Relaxed crystal structures

TaNb2W2 (Cmcm), relaxed in PBEsol:
{"group": "Cmcm", "cell": {"a": 3.213, "b": 22.78, "c": 4.559}, "sites": [["Ta", "4c", 0, 0.1479, 0.25], ["Nb", "4c", 0, 0.7522, 0.25], ["Nb", "4c", 0, 0.9502, 0.25], ["W", "4c", 0, 0.3509, 0.25], ["W", "4c", 0, 0.5494, 0.25]]}
